Relaxed crystal structures

Ba4ZrO6 (R-3c), relaxed in r2SCAN0:
{"group": "R-3c", "cell": {"a": 10.37, "c": 12.877}, "sites": [["Ba", "6a", 0, 0, 0.25], ["Ba", "18e", 0.3615, 0, 0.25], ["Zr", "6b", 0, 0, 0], ["O", "36f", 0.0234, 0.1767, 0.4038]]}

Ba2ZnO3 (C2/c), relaxed in r2SCAN0:
{"group": "C2/c", "cell": {"a": 5.835, "b": 11.322, "c": 12.527, "beta": 93.27}, "sites": [["Ba", "8f", 0.2336, 0.2053, 0.3474], ["Ba", "8f", 0.241, 0.1039, 0.9251], ["Zn", "8f", 0.2303, 0.4985, 0.836], ["O", "4e", 0, 0.003, 0.25], ["O", "4e", 0, 0.4072, 0.25], ["O", "8f", 0.181, 0.33, 0.8669], ["O", "8f", 0.2263, 0.0984, 0.5353]]}

BaWO4 (I41/a), relaxed in r2SCAN0:
{"group": "I4_1/a", "origin": 2, "cell": {"a": 5.628, "c": 12.622}, "sites": [["Ba", "4a", 0, 0.25, 0.125], ["W", "4b", 0, 0.25, 0.625], ["O", "16f", 0.1244, 0.0208, 0.7033]]}

Ba4PtO6 (R-3c), relaxed in r2SCAN0:
{"group": "R-3c", "cell": {"a": 10.186, "c": 12.654}, "sites": [["Ba", "6a", 0, 0, 0.25], ["Ba", "18e", 0.3697, 0, 0.25], ["Pt", "6b", 0, 0, 0], ["O", "36f", 0.0219, 0.1758, 0.4063]]}

BaMgO2 (P3121), relaxed in r2SCAN0:
{"group": "P3_121", "cell": {"a": 5.872, "c": 6.721}, "sites": [["Ba", "3a", 0.3456, 0, "1/3"], ["Mg", "3b", 0.4257, 0, "5/6"], ["O", "6c", 0.1322, 0.7033, 0.9606]]}

Ba3Mo2O7 (I4/mmm), relaxed in r2SCAN0:
{"group": "I4/mmm", "cell": {"a": 4.085, "c": 21.169}, "sites": [["Ba", "2a", 0, 0, 0], ["Ba", "4e", 0, 0, 0.1831], ["Mo", "4e", 0, 0, 0.4046], ["O", "2b", 0, 0, 0.5], ["O", "4e", 0, 0, 0.311], ["O", "8g", 0, 0.5, 0.0949]]}
